Relaxed crystal structures

Li6Sr3Ta2O11 (Pmma), relaxed in r2SCAN:
{"group": "Pmma", "cell": {"a": 10.565, "b": 8.329, "c": 5.816}, "sites": [["Li", "4g", 0, 0.3562, 0], ["Li", "4k", 0.25, 0.1457, 0.15], ["Li", "4k", 0.25, 0.315, 0.7812], ["Sr", "2e", 0.25, 0, 0.6167], ["Sr", "4h", 0, 0.2632, 0.5], ["Ta", "2a", 0, 0, 0], ["Ta", "2f", 0.25, 0.5, 0.2617], ["O", "2f", 0.25, 0.5, 0.9415], ["O", "4i", 0.1071, 0, 0.2813], ["O", "4j", 0.061, 0.5, 0.2511], ["O", "4k", 0.25, 0.3014, 0.4298], ["O", "8l", 0.1105, 0.1738, 0.8684]]}

Sr2Ca9O11 (C2/m), relaxed in r2SCAN:
{"group": "C2/m", "cell": {"a": 15.003, "b": 3.436, "c": 14.205, "beta": 120.09}, "sites": [["Sr", "4i", 0.5453, 0, 0.8169], ["Ca", "2a", 0, 0, 0], ["Ca", "4i", 0.1845, 0, 0.2748], ["Ca", "4i", 0.3619, 0, 0.5434], ["Ca", "4i", 0.7263, 0, 0.0924], ["Ca", "4i", 0.9095, 0, 0.3672], ["O", "2d", 0.5, 0, 0.5], ["O", "4i", 0.6833, 0, 0.7681], ["O", "4i", 0.8593, 0, 0.0378], ["O", "4i", 0.0511, 0, 0.3272], ["O", "4i", 0.2277, 0, 0.5918], ["O", "4i", 0.4066, 0, 0.8647]]}

Sr2Ca9O11 (P-1), relaxed in r2SCAN:
{"group": "P-1", "cell": {"a": 5.959, "b": 5.963, "c": 9.099, "alpha": 83.74, "beta": 89.99, "gamma": 80.39}, "sites": [["Sr", "2i", 0.9078, 0.5458, 0.8158], ["Ca", "1a", 0, 0, 0], ["Ca", "2i", 0.6369, 0.1791, 0.2744], ["Ca", "2i", 0.2756, 0.3618, 0.5462], ["Ca", "2i", 0.5437, 0.7311, 0.0913], ["Ca", "2i", 0.1831, 0.9086, 0.3659], ["O", "2i", 0.3206, 0.0806, 0.1358], ["O", "2i", 0.952, 0.2688, 0.4169], ["O", "2i", 0.581, 0.4523, 0.6775], ["O", "2i", 0.2397, 0.6442, 0.9515], ["O", "2i", 0.8593, 0.8287, 0.2279], ["O", "1f", 0.5, 0, 0.5]]}
